Relaxed structures from a DFT study of these cases:
- MoF6 adsorbed on wurtzite CoO(0001) with 5.7 bridging OH per nm² (a model of cobalt's native oxide)
- the reaction MoF6 → MoF5* + F* on wurtzite CoO(0001) with 5.7 bridging OH per nm² (a model of cobalt's native oxide)

They can include metastable forms and reference structures, such as a clean host or a free molecule. Learned potentials proposed many of the starting structures, and made any amorphous part.

A slab (Co48F6H16MoO56, net moment 2 μB), relaxed in r2SCAN+rVV10 with the first 40 atoms held:
127
Lattice="12.7368 0 0 -6.3684 11.0304 0 0 0 27.5" pbc="T T F"
H 1.754 0.906 6.001
H 8.122 0.905 6.001
H 0.161 3.662 6
H 6.529 3.664 6.001
H -1.429 6.42 6.001
H 4.937 6.42 6.001
H -3.023 9.176 6.001
H 3.343 9.178 6.001
O 1.616 0.842 6.953
O 7.983 0.842 6.953
O 4.662 0.851 7.036
O 11.029 0.853 7.035
O 0.023 3.598 6.952
O 3.07 3.609 7.035
O 6.391 3.6 6.953
O 9.437 3.61 7.036
O -1.568 6.356 6.953
O 1.477 6.366 7.036
O 4.799 6.357 6.953
O 7.845 6.368 7.035
O -3.161 9.113 6.953
O -0.115 9.124 7.035
O 3.206 9.114 6.953
O 6.253 9.126 7.036
Co -0.131 1.685 7.573
Co 6.238 1.686 7.574
Co -1.722 4.443 7.574
Co 4.645 4.444 7.574
Co -3.314 7.199 7.574
Co 3.053 7.201 7.574
Co -4.906 9.958 7.574
Co 1.46 9.959 7.574
Co 3.228 1.888 7.74
Co 9.595 1.89 7.74
Co 1.635 4.645 7.739
Co 8.002 4.647 7.74
Co 0.044 7.403 7.741
Co 6.411 7.405 7.74
Co -1.55 10.16 7.74
Co 4.818 10.162 7.739
O -0.039 1.819 9.512
O 6.317 1.835 9.514
O -1.655 4.585 9.521
O 4.71 4.575 9.511
O -3.218 7.336 9.519
O 3.142 7.361 9.522
O -4.833 10.135 9.521
O 1.54 10.119 9.536
O 3.189 1.837 9.693
O 9.492 1.844 9.686
O 1.569 4.625 9.685
O 7.95 4.611 9.687
O 6.367 7.343 9.69
O -0.015 7.377 9.7
O -1.568 10.084 9.686
O 4.783 10.089 9.676
Co 6.307 3.68 10.133
Co -3.241 9.197 10.129
Co 1.548 0.927 10.209
Co 7.864 0.919 10.224
Co -0.057 3.663 10.152
Co -1.637 6.416 10.168
Co 4.725 6.402 10.175
Co 3.135 9.197 10.165
Co 11.105 0.92 10.297
Co 4.778 0.904 10.353
Co 3.154 3.688 10.376
Co 9.531 3.683 10.391
Co 7.96 6.449 10.382
Co 1.587 6.467 10.377
Co 0.009 9.204 10.442
Co 6.377 9.189 10.381
O 6.291 3.583 12.023
O -3.276 9.146 12.039
O 7.792 0.948 12.119
O 1.552 0.958 12.124
O -0.046 3.531 12.063
O -1.625 6.33 12.065
O 4.709 6.27 12.087
O 3.14 9.165 12.07
O 11.073 0.861 12.21
O 4.877 0.805 12.272
O 3.089 3.706 12.297
O 9.525 3.698 12.321
O 8.001 6.405 12.343
O 1.602 6.491 12.338
O 6.414 9.112 12.314
O 0.06 9.186 12.419
Co -0.072 1.76 12.742
Co -3.122 7.378 12.722
Co 3.266 7.372 12.744
Co 1.669 10.204 12.795
Co 6.292 1.963 12.947
Co -1.541 4.557 12.865
Co 1.442 4.574 12.912
Co -4.756 10.156 12.854
Co 4.748 4.539 12.968
Co 7.836 4.513 12.989
Co 6.263 7.253 13.002
Co -1.707 10.02 13.021
Co 3.176 1.767 13.102
Co 9.465 1.78 13.099
Co -0.101 7.275 13.076
Co 4.715 10.025 13.094
O 4.754 2.722 14.097
O 7.822 2.654 14.107
O -0.108 5.385 14.083
O 6.271 5.406 14.095
O -1.782 8.137 14.055
O 4.637 8.132 14.077
O -3.293 10.911 14.1
O 3.052 10.944 14.084
F 1.523 2.738 14.235
F 11.092 2.731 14.24
F 6.328 10.984 14.236
H 9.507 0.006 15.04
H -0.106 5.071 14.998
H -1.913 8.137 15.006
H 4.545 8.11 15.033
H -3.548 11.027 15.025
H 4.781 2.739 15.057
H 7.767 2.729 15.064
H 6.239 5.407 15.055
Mo -0.068 1.787 15.258
F 11.221 0.95 16.175
F 1.363 1.004 16.235
F -0.045 3.401 16.254

A slab (Co48F6H16MoO56, net moment 1.8 μB), relaxed in r2SCAN+rVV10 with the first 40 atoms held:
127
Lattice="12.7368 0 0 -6.3684 11.0304 0 0 0 27.5" pbc="T T F"
H 1.754 0.906 6.001
H 8.122 0.905 6.001
H 0.161 3.662 6
H 6.529 3.664 6.001
H -1.429 6.42 6.001
H 4.937 6.42 6.001
H -3.023 9.176 6.001
H 3.343 9.178 6.001
O 1.616 0.842 6.953
O 7.983 0.842 6.953
O 4.662 0.851 7.036
O 11.029 0.853 7.035
O 0.023 3.598 6.952
O 3.07 3.609 7.035
O 6.391 3.6 6.953
O 9.437 3.61 7.036
O -1.568 6.356 6.953
O 1.477 6.366 7.036
O 4.799 6.357 6.953
O 7.845 6.368 7.035
O -3.161 9.113 6.953
O -0.115 9.124 7.035
O 3.206 9.114 6.953
O 6.253 9.126 7.036
Co -0.131 1.685 7.573
Co 6.238 1.686 7.574
Co -1.722 4.443 7.574
Co 4.645 4.444 7.574
Co -3.314 7.199 7.574
Co 3.053 7.201 7.574
Co -4.906 9.958 7.574
Co 1.46 9.959 7.574
Co 3.228 1.888 7.74
Co 9.595 1.89 7.74
Co 1.635 4.645 7.739
Co 8.002 4.647 7.74
Co 0.044 7.403 7.741
Co 6.411 7.405 7.74
Co -1.55 10.16 7.74
Co 4.818 10.162 7.739
O 6.38 1.783 9.522
O -0.069 1.88 9.503
O -1.675 4.639 9.509
O 4.732 4.55 9.511
O 3.153 7.297 9.51
O -3.287 7.4 9.523
O 1.567 10.096 9.529
O -4.857 10.161 9.514
O 3.242 1.798 9.703
O 9.506 1.914 9.689
O 1.642 4.564 9.697
O 7.929 4.673 9.687
O 0.06 7.319 9.7
O 6.359 7.412 9.699
O -1.556 10.055 9.7
O 4.781 10.164 9.681
Co 1.522 0.969 10.142
Co 6.348 3.64 10.13
Co -0.074 3.729 10.111
Co 4.759 6.397 10.101
Co -1.668 6.49 10.11
Co 3.171 9.157 10.105
Co -3.272 9.242 10.165
Co 7.958 0.882 10.266
Co 11.094 0.994 10.334
Co 4.846 0.873 10.365
Co 3.218 3.637 10.396
Co 9.511 3.76 10.403
Co 1.632 6.392 10.407
Co 7.939 6.488 10.441
Co 0.05 9.162 10.389
Co 6.358 9.259 10.409
O 1.446 1.078 12.048
O 6.318 3.498 12.014
O -0.11 3.738 12.014
O 4.794 6.221 11.976
O -1.722 6.572 12.018
O 3.273 8.953 11.984
O -3.37 9.342 12.071
O 8.079 0.757 12.191
O 11.064 0.998 12.264
O 9.47 3.866 12.328
O 4.945 0.756 12.354
O 3.222 3.532 12.396
O 1.719 6.28 12.402
O 7.906 6.508 12.425
O 0.15 9.084 12.379
O 6.357 9.26 12.379
Co 3.22 1.612 12.809
Co 6.54 1.773 12.799
Co -0.075 1.947 12.82
Co 4.857 4.499 12.834
Co -1.611 4.807 12.835
Co 3.355 7.242 12.816
Co -3.219 7.534 12.818
Co 1.502 4.373 12.905
Co -0.004 7.188 12.872
Co 6.193 7.353 12.892
Co -1.61 9.895 12.886
Co 1.832 9.985 12.868
Co 4.658 10.141 12.935
Co -4.829 10.318 12.955
Co 9.521 1.961 13.126
Co 7.752 4.568 13.102
O 7.795 2.683 14.059
F -1.483 3.152 14.134
O 2.667 0.36 14.189
O 6.124 4.982 14.217
O -0.605 5.881 14.197
O 4.709 7.512 14.212
O -2.205 8.541 14.19
F 12.494 0.227 14.331
O 3.201 10.027 14.271
O 0.916 2.923 14.358
H 1.661 2.446 14.763
H 5.903 5.723 14.794
H -1.655 8.054 14.813
H 4.545 8.263 14.798
H 3.162 0.003 14.933
H 3.227 10.738 14.928
H 7.794 2.647 15.02
H -0.181 5.47 14.959
F 10.082 1.431 15.074
Mo -0.661 1.892 15.538
F 0.992 1.607 16.422
F -0.968 3.418 16.583
F 11.544 0.669 16.809

A slab (Co48F6H16MoO56, net moment 2 μB), relaxed in r2SCAN+rVV10 with the first 40 atoms held:
127
Lattice="12.7368 0 0 -6.3684 11.0304 0 0 0 27.5" pbc="T T F"
H 1.754 0.906 6.001
H 8.122 0.905 6.001
H 0.161 3.662 6
H 6.529 3.664 6.001
H -1.429 6.42 6.001
H 4.937 6.42 6.001
H -3.023 9.176 6.001
H 3.343 9.178 6.001
O 1.616 0.842 6.953
O 7.983 0.842 6.953
O 4.662 0.851 7.036
O 11.029 0.853 7.035
O 0.023 3.598 6.952
O 3.07 3.609 7.035
O 6.391 3.6 6.953
O 9.437 3.61 7.036
O -1.568 6.356 6.953
O 1.477 6.366 7.036
O 4.799 6.357 6.953
O 7.845 6.368 7.035
O -3.161 9.113 6.953
O -0.115 9.124 7.035
O 3.206 9.114 6.953
O 6.253 9.126 7.036
Co -0.131 1.685 7.573
Co 6.238 1.686 7.574
Co -1.722 4.443 7.574
Co 4.645 4.444 7.574
Co -3.314 7.199 7.574
Co 3.053 7.201 7.574
Co -4.906 9.958 7.574
Co 1.46 9.959 7.574
Co 3.228 1.888 7.74
Co 9.595 1.89 7.74
Co 1.635 4.645 7.739
Co 8.002 4.647 7.74
Co 0.044 7.403 7.741
Co 6.411 7.405 7.74
Co -1.55 10.16 7.74
Co 4.818 10.162 7.739
O -0.064 1.812 9.525
O 6.324 1.831 9.506
O -1.63 4.58 9.519
O 4.748 4.567 9.508
O -3.258 7.377 9.54
O 3.112 7.363 9.53
O -4.836 10.116 9.52
O 1.546 10.115 9.52
O 9.537 1.847 9.691
O 3.162 1.867 9.671
O 1.546 4.612 9.693
O 7.962 4.606 9.7
O 0.009 7.343 9.689
O 6.386 7.309 9.674
O -1.616 10.062 9.694
O 4.749 10.142 9.677
Co -1.657 6.436 10.132
Co 4.716 6.42 10.098
Co 1.536 0.925 10.176
Co 7.9 0.923 10.167
Co -0.063 3.635 10.201
Co 6.332 3.656 10.174
Co -3.278 9.202 10.246
Co 3.132 9.202 10.19
Co 4.75 0.909 10.3
Co 3.159 3.717 10.343
Co 6.328 9.175 10.289
Co 11.122 0.936 10.429
Co 9.556 3.687 10.389
Co 1.583 6.439 10.424
Co 7.967 6.435 10.434
Co 0.007 9.186 10.368
O 4.702 6.32 12.006
O -1.676 6.374 12.048
O 7.849 0.842 12.052
O 1.622 0.855 12.07
O -0.067 3.498 12.104
O 6.289 3.538 12.065
O 3.17 9.163 12.093
O 4.743 0.847 12.206
O 6.308 9.017 12.2
O -3.356 9.236 12.199
O 9.56 3.646 12.342
O 3.169 3.738 12.279
O 0.087 9.108 12.319
O 11.111 0.932 12.352
O 1.62 6.406 12.398
O 8.001 6.386 12.409
Co -1.541 4.586 12.724
Co 3.258 7.371 12.744
Co 4.813 4.581 12.766
Co -3.14 7.413 12.806
Co -4.968 10.118 12.787
Co 1.654 10.128 12.829
Co 3.129 1.82 12.931
Co 6.325 1.78 12.913
Co 9.4 1.738 13.018
Co 0.058 1.75 12.984
Co 7.835 4.459 13.045
Co 6.243 7.215 12.988
Co -0.112 7.257 13.039
Co -1.619 10.007 12.961
Co 1.477 4.495 13.061
Co 4.743 10.028 13.206
O 7.849 2.646 14.102
O 1.503 2.685 14.107
O -0.206 5.379 14.054
O 6.156 5.362 14.056
O 4.64 8.089 14.099
O -1.728 8.169 14.076
O -6.26 10.912 14.11
O 2.999 10.905 14.118
F 3.433 0.097 14.412
F 6.104 0.077 14.423
F 4.628 2.489 14.385
H 7.609 2.533 15.031
H 1.699 2.559 15.043
H -0.312 5.332 15.008
H 6.046 5.26 15.005
H 4.532 7.969 15.046
H -1.81 8.337 15.021
H -6.05 10.952 15.047
H 2.786 10.983 15.052
Mo 4.72 0.913 15.74
F 6.218 1.855 16.406
F 3.24 1.627 16.703
F -1.722 10.355 16.768

A slab (Co48F6H16MoO56, net moment 1.9 μB), relaxed in r2SCAN+rVV10 with the first 40 atoms held:
127
Lattice="12.7368 0 0 -6.3684 11.0304 0 0 0 27.5" pbc="T T F"
H 1.754 0.906 6.001
H 8.122 0.905 6.001
H 0.161 3.662 6
H 6.529 3.664 6.001
H -1.429 6.42 6.001
H 4.937 6.42 6.001
H -3.023 9.176 6.001
H 3.343 9.178 6.001
O 1.616 0.842 6.953
O 7.983 0.842 6.953
O 4.662 0.851 7.036
O 11.029 0.853 7.035
O 0.023 3.598 6.952
O 3.07 3.609 7.035
O 6.391 3.6 6.953
O 9.437 3.61 7.036
O -1.568 6.356 6.953
O 1.477 6.366 7.036
O 4.799 6.357 6.953
O 7.845 6.368 7.035
O -3.161 9.113 6.953
O -0.115 9.124 7.035
O 3.206 9.114 6.953
O 6.253 9.126 7.036
Co -0.131 1.685 7.573
Co 6.238 1.686 7.574
Co -1.722 4.443 7.574
Co 4.645 4.444 7.574
Co -3.314 7.199 7.574
Co 3.053 7.201 7.574
Co -4.906 9.958 7.574
Co 1.46 9.959 7.574
Co 3.228 1.888 7.74
Co 9.595 1.89 7.74
Co 1.635 4.645 7.739
Co 8.002 4.647 7.74
Co 0.044 7.403 7.741
Co 6.411 7.405 7.74
Co -1.55 10.16 7.74
Co 4.818 10.162 7.739
O -0.051 1.824 9.516
O 6.327 1.839 9.509
O -1.653 4.589 9.513
O 4.736 4.586 9.507
O -3.238 7.347 9.513
O 3.13 7.344 9.52
O -4.835 10.107 9.519
O 1.54 10.114 9.52
O 9.572 1.849 9.701
O 3.204 1.853 9.69
O 1.591 4.621 9.687
O 7.966 4.613 9.697
O 0.026 7.37 9.699
O 6.385 7.38 9.699
O -1.572 10.105 9.688
O 4.798 10.131 9.703
Co 1.558 0.924 10.129
Co 7.918 0.929 10.148
Co -0.047 3.674 10.129
Co 6.324 3.676 10.137
Co -1.628 6.438 10.122
Co 4.741 6.43 10.13
Co -3.229 9.193 10.129
Co 3.145 9.194 10.124
Co 4.788 0.922 10.378
Co 11.152 0.936 10.426
Co 3.177 3.704 10.379
Co 9.551 3.691 10.402
Co 1.597 6.446 10.423
Co 7.962 6.455 10.404
Co 0.009 9.204 10.414
Co 6.372 9.212 10.43
O 1.535 0.856 12.029
O 7.867 0.861 12.045
O -0.084 3.595 12.035
O 6.25 3.565 12.019
O 4.722 6.323 12.038
O -1.659 6.359 12.031
O -3.268 9.113 12.034
O 3.13 9.117 12.035
O 4.814 0.817 12.309
O 3.151 3.696 12.306
O 11.153 0.902 12.4
O 9.537 3.646 12.367
O 1.589 6.399 12.395
O 7.956 6.4 12.366
O 0.015 9.144 12.384
O 6.376 9.17 12.405
Co 3.232 7.338 12.743
Co -3.155 7.351 12.749
Co 1.632 10.12 12.747
Co 0.058 1.843 12.788
Co -1.571 4.59 12.752
Co 4.785 4.579 12.835
Co -4.733 10.134 12.792
Co 6.365 1.83 12.868
Co 7.777 4.483 13.005
Co -0.138 7.256 13.048
Co -1.725 10.012 13.044
Co 3.099 1.744 13.053
Co 9.398 1.76 13.056
Co 1.459 4.492 13.061
Co 6.236 7.255 13.062
Co 4.639 10.028 13.053
O 7.775 2.631 14.087
O 1.399 2.65 14.054
O -0.222 5.378 14.071
O 6.188 5.39 14.074
O -1.798 8.133 14.073
O 4.571 8.136 14.07
O -3.353 10.88 14.067
O 2.978 10.906 14.076
F 4.712 2.72 14.207
H 2.951 0.081 15.004
H 1.552 2.508 14.998
H 7.536 2.777 15.014
H 6.158 5.129 15.006
H -0.298 5.31 15.026
H 4.471 8.025 15.019
H -1.925 8.154 15.025
H 2.815 10.907 15.023
F 5.574 1.08 15.957
F 3.721 4.279 15.96
F 2.951 1.695 16.166
Mo 4.646 2.678 16.272
F 6.34 3.663 16.281
F 4.605 2.638 18.123

A slab (Co48F6H16MoO56, net moment 1.8 μB), relaxed in r2SCAN+rVV10 with the first 40 atoms held:
127
Lattice="12.7368 0 0 -6.3684 11.0304 0 0 0 27.5" pbc="T T F"
H 1.754 0.906 6.001
H 8.122 0.905 6.001
H 0.161 3.662 6
H 6.529 3.664 6.001
H -1.429 6.42 6.001
H 4.937 6.42 6.001
H -3.023 9.176 6.001
H 3.343 9.178 6.001
O 1.616 0.842 6.953
O 7.983 0.842 6.953
O 4.662 0.851 7.036
O 11.029 0.853 7.035
O 0.023 3.598 6.952
O 3.07 3.609 7.035
O 6.391 3.6 6.953
O 9.437 3.61 7.036
O -1.568 6.356 6.953
O 1.477 6.366 7.036
O 4.799 6.357 6.953
O 7.845 6.368 7.035
O -3.161 9.113 6.953
O -0.115 9.124 7.035
O 3.206 9.114 6.953
O 6.253 9.126 7.036
Co -0.131 1.685 7.573
Co 6.238 1.686 7.574
Co -1.722 4.443 7.574
Co 4.645 4.444 7.574
Co -3.314 7.199 7.574
Co 3.053 7.201 7.574
Co -4.906 9.958 7.574
Co 1.46 9.959 7.574
Co 3.228 1.888 7.74
Co 9.595 1.89 7.74
Co 1.635 4.645 7.739
Co 8.002 4.647 7.74
Co 0.044 7.403 7.741
Co 6.411 7.405 7.74
Co -1.55 10.16 7.74
Co 4.818 10.162 7.739
O 6.379 1.784 9.522
O -0.068 1.88 9.503
O 4.732 4.549 9.511
O -1.675 4.639 9.508
O 3.154 7.296 9.511
O -3.286 7.399 9.523
O 1.567 10.092 9.527
O -4.856 10.16 9.513
O 3.243 1.797 9.703
O 9.509 1.913 9.689
O 1.642 4.564 9.697
O 7.929 4.672 9.687
O 0.06 7.318 9.7
O 6.36 7.411 9.699
O -1.555 10.055 9.7
O 4.782 10.163 9.681
Co 1.522 0.969 10.142
Co 6.348 3.641 10.131
Co -0.074 3.729 10.111
Co 4.759 6.398 10.099
Co -1.668 6.49 10.111
Co 3.17 9.158 10.103
Co -3.272 9.242 10.165
Co 7.957 0.881 10.267
Co 11.095 0.994 10.334
Co 4.846 0.873 10.365
Co 3.217 3.637 10.396
Co 9.511 3.76 10.403
Co 1.632 6.392 10.406
Co 7.939 6.488 10.441
Co 0.049 9.161 10.389
Co 6.358 9.259 10.408
O 1.447 1.077 12.048
O 6.318 3.497 12.014
O -0.11 3.737 12.014
O 4.795 6.22 11.975
O -1.722 6.571 12.018
O 3.272 8.952 11.983
O -3.37 9.342 12.072
O 8.078 0.756 12.193
O 11.065 0.998 12.264
O 9.469 3.866 12.328
O 4.944 0.756 12.354
O 3.222 3.531 12.395
O 1.719 6.279 12.402
O 7.906 6.507 12.425
O 0.149 9.083 12.379
O 6.357 9.259 12.378
Co 3.222 1.611 12.809
Co 6.54 1.773 12.8
Co -0.074 1.946 12.822
Co 4.856 4.499 12.833
Co -1.611 4.805 12.836
Co 3.356 7.242 12.814
Co -3.218 7.534 12.819
Co 1.502 4.373 12.905
Co -0.003 7.187 12.872
Co 6.194 7.353 12.891
Co -1.611 9.895 12.886
Co 1.831 9.983 12.869
Co 4.657 10.139 12.934
Co -4.83 10.318 12.955
Co 9.521 1.96 13.125
Co 7.751 4.567 13.101
O 7.796 2.682 14.059
F -1.485 3.151 14.135
O 2.666 0.359 14.19
O 6.123 4.979 14.217
O -0.605 5.879 14.198
O 4.71 7.511 14.212
O -2.204 8.541 14.19
F 12.489 0.221 14.331
O 3.201 10.024 14.27
O 0.915 2.923 14.358
H 1.659 2.444 14.762
H 5.901 5.721 14.793
H -1.654 8.054 14.813
H 4.546 8.263 14.797
H 3.161 0.002 14.933
H 3.228 10.735 14.928
H 7.796 2.645 15.02
H -0.18 5.467 14.958
F 10.081 1.428 15.073
Mo -0.664 1.887 15.537
F 0.989 1.592 16.416
F -0.964 3.416 16.583
F 11.535 0.674 16.816

A slab (Co48F6H16MoO56), relaxed in r2SCAN+rVV10 with the first 40 atoms held:
127
Lattice="12.7368 0 0 -6.3684 11.0304 0 0 0 27.5" pbc="T T F"
H 1.754 0.906 6.001
H 8.122 0.905 6.001
H 0.161 3.662 6
H 6.529 3.664 6.001
H -1.429 6.42 6.001
H 4.937 6.42 6.001
H -3.023 9.176 6.001
H 3.343 9.178 6.001
O 1.616 0.842 6.953
O 7.983 0.842 6.953
O 4.662 0.851 7.036
O 11.029 0.853 7.035
O 0.023 3.598 6.952
O 3.07 3.609 7.035
O 6.391 3.6 6.953
O 9.437 3.61 7.036
O -1.568 6.356 6.953
O 1.477 6.366 7.036
O 4.799 6.357 6.953
O 7.845 6.368 7.035
O -3.161 9.113 6.953
O -0.115 9.124 7.035
O 3.206 9.114 6.953
O 6.253 9.126 7.036
Co -0.131 1.685 7.573
Co 6.238 1.686 7.574
Co -1.722 4.443 7.574
Co 4.645 4.444 7.574
Co -3.314 7.199 7.574
Co 3.053 7.201 7.574
Co -4.906 9.958 7.574
Co 1.46 9.959 7.574
Co 3.228 1.888 7.74
Co 9.595 1.89 7.74
Co 1.635 4.645 7.739
Co 8.002 4.647 7.74
Co 0.044 7.403 7.741
Co 6.411 7.405 7.74
Co -1.55 10.16 7.74
Co 4.818 10.162 7.739
O -0.038 1.799 9.53
O 6.362 1.848 9.503
O -1.61 4.593 9.491
O 4.733 4.573 9.518
O 3.107 7.347 9.525
O -3.266 7.366 9.528
O -4.837 10.104 9.527
O 1.509 10.137 9.525
O 9.575 1.83 9.694
O 3.142 1.867 9.691
O 1.599 4.629 9.693
O 7.979 4.628 9.691
O 6.377 7.335 9.695
O 0.03 7.364 9.692
O -1.59 10.092 9.694
O 4.749 10.12 9.691
Co -0.023 3.656 10.102
Co 4.713 6.423 10.137
Co -1.64 6.451 10.079
Co 1.541 0.9 10.237
Co 7.925 0.933 10.173
Co 6.343 3.684 10.173
Co -3.244 9.191 10.195
Co 3.099 9.195 10.16
Co 4.774 0.95 10.268
Co 9.568 3.696 10.336
Co 6.324 9.178 10.33
Co 11.156 0.921 10.43
Co 3.183 3.715 10.392
Co 1.588 6.449 10.448
Co 7.956 6.447 10.447
Co 0.004 9.192 10.407
O -0.097 3.552 11.985
O -1.689 6.342 11.982
O 4.669 6.363 12.048
O 7.922 0.897 12.063
O 6.344 3.641 12.078
O 3.035 9.147 12.071
O 1.64 0.787 12.205
O 4.807 0.972 12.192
O -3.189 9.2 12.168
O 9.586 3.658 12.263
O 6.242 9.103 12.332
O 11.189 0.869 12.391
O 3.146 3.717 12.363
O 1.55 6.391 12.43
O 7.952 6.443 12.42
O -0.014 9.094 12.375
Co -4.877 9.958 12.51
Co -1.558 4.57 12.688
Co 4.814 4.6 12.809
Co -3.12 7.344 12.826
Co 3.175 7.364 12.753
Co -1.596 10.154 12.85
Co 0.076 1.823 12.856
Co 3.192 1.833 12.873
Co 6.479 1.899 12.913
Co 1.57 10.148 12.898
Co 9.448 1.78 13.032
Co 1.407 4.473 13.063
Co 7.86 4.499 13.066
Co -0.207 7.226 13.063
Co 6.185 7.236 13.078
Co 4.559 10.033 13.087
O -0.32 5.332 14.044
O 6.145 5.411 14.096
O 4.52 8.147 14.093
O 3.015 10.939 14.131
F 6.456 0.194 14.238
O 8.133 2.831 14.173
O 1.037 2.859 14.208
O -1.821 7.744 14.328
F 5.38 2.442 14.586
F 3.257 1.431 14.818
O -2.174 10.28 14.765
H 1.635 2.46 14.851
H 7.714 2.568 15.005
H -0.281 5.037 14.958
H 6.067 5.279 15.044
H -1.806 7.046 14.991
H 4.382 8.111 15.043
H -1.94 9.362 15.051
H 2.831 10.999 15.073
Mo 5.013 0.762 15.699
F 6.626 1.473 16.381
F -0.872 10.335 16.791
F 4.009 1.412 17.114

A slab (Co48H16O56), relaxed in r2SCAN+rVV10 with the first 40 atoms held:
120
Lattice="12.7368 0 0 -6.3684 11.0304 0 0 0 27.5" pbc="T T F"
H 1.754 0.906 6.001
H 8.122 0.905 6.001
H 0.161 3.662 6
H 6.529 3.664 6.001
H -1.429 6.42 6.001
H 4.937 6.42 6.001
H -3.023 9.176 6.001
H 3.343 9.178 6.001
O 1.616 0.842 6.953
O 7.983 0.842 6.953
O 4.662 0.851 7.036
O 11.029 0.853 7.035
O 0.023 3.598 6.952
O 3.07 3.609 7.035
O 6.391 3.6 6.953
O 9.437 3.61 7.036
O -1.568 6.356 6.953
O 1.477 6.366 7.036
O 4.799 6.357 6.953
O 7.845 6.368 7.035
O -3.161 9.113 6.953
O -0.115 9.124 7.035
O 3.206 9.114 6.953
O 6.253 9.126 7.036
Co -0.131 1.685 7.573
Co 6.238 1.686 7.574
Co -1.722 4.443 7.574
Co 4.645 4.444 7.574
Co -3.314 7.199 7.574
Co 3.053 7.201 7.574
Co -4.906 9.958 7.574
Co 1.46 9.959 7.574
Co 3.228 1.888 7.74
Co 9.595 1.89 7.74
Co 1.635 4.645 7.739
Co 8.002 4.647 7.74
Co 0.044 7.403 7.741
Co 6.411 7.405 7.74
Co -1.55 10.16 7.74
Co 4.818 10.162 7.739
O -0.053 1.826 9.519
O 6.28 1.805 9.534
O -1.629 4.588 9.528
O 4.749 4.593 9.503
O -3.239 7.382 9.536
O 3.121 7.361 9.522
O -4.838 10.119 9.51
O 1.567 10.112 9.51
O 3.217 1.856 9.703
O 9.555 1.866 9.693
O 1.572 4.618 9.698
O 7.986 4.607 9.702
O 6.399 7.316 9.675
O 0.013 7.354 9.694
O -1.602 10.115 9.726
O 4.771 10.148 9.676
Co 1.543 0.929 10.147
Co 7.917 0.928 10.132
Co 6.339 3.663 10.128
Co -1.644 6.436 10.141
Co 4.727 6.441 10.116
Co -0.048 3.646 10.202
Co -3.273 9.214 10.203
Co 3.159 9.201 10.188
Co 3.184 3.723 10.324
Co 0.03 9.203 10.333
Co 6.339 9.179 10.292
Co 4.761 0.92 10.433
Co 11.138 0.946 10.411
Co 9.568 3.693 10.406
Co 7.978 6.44 10.41
Co 1.598 6.453 10.404
O 6.321 3.598 12.05
O 4.713 6.365 12.033
O 1.651 0.858 12.059
O 7.873 0.864 12.052
O -0.03 3.526 12.129
O -1.658 6.408 12.075
O 3.204 9.178 12.108
O 6.278 9.034 12.209
O -3.343 9.262 12.18
O 11.102 0.954 12.336
O 3.181 3.773 12.291
O 0.075 9.176 12.307
O 9.561 3.684 12.385
O 7.997 6.417 12.392
O 1.604 6.453 12.383
O 4.711 0.876 12.501
Co -1.521 4.6 12.736
Co 4.835 4.611 12.745
Co 6.395 1.837 12.79
Co 3.067 1.91 12.836
Co -3.149 7.415 12.773
Co 3.255 7.388 12.767
Co -1.641 9.977 12.836
Co -4.973 10.111 12.761
Co 1.685 10.142 12.779
Co 0.06 1.752 12.956
Co 9.436 1.778 13.009
Co 7.844 4.52 13.028
Co 1.464 4.551 13.025
Co -0.104 7.305 13.008
Co 6.233 7.251 12.999
Co 4.737 10.05 13.183
O 7.768 2.64 14.099
O 1.608 2.669 14.119
O -0.172 5.432 14.089
O 6.199 5.376 14.087
O 4.644 8.102 14.147
O -1.731 8.282 14.076
O -6.27 10.923 14.111
O 2.994 10.961 14.124
H -0.291 5.359 15.038
H 6.077 5.367 15.039
H -1.843 8.297 15.028
H 1.653 2.612 15.076
H 7.675 2.616 15.053
H 4.53 7.982 15.092
H -6.124 10.937 15.06
H 2.836 10.976 15.07
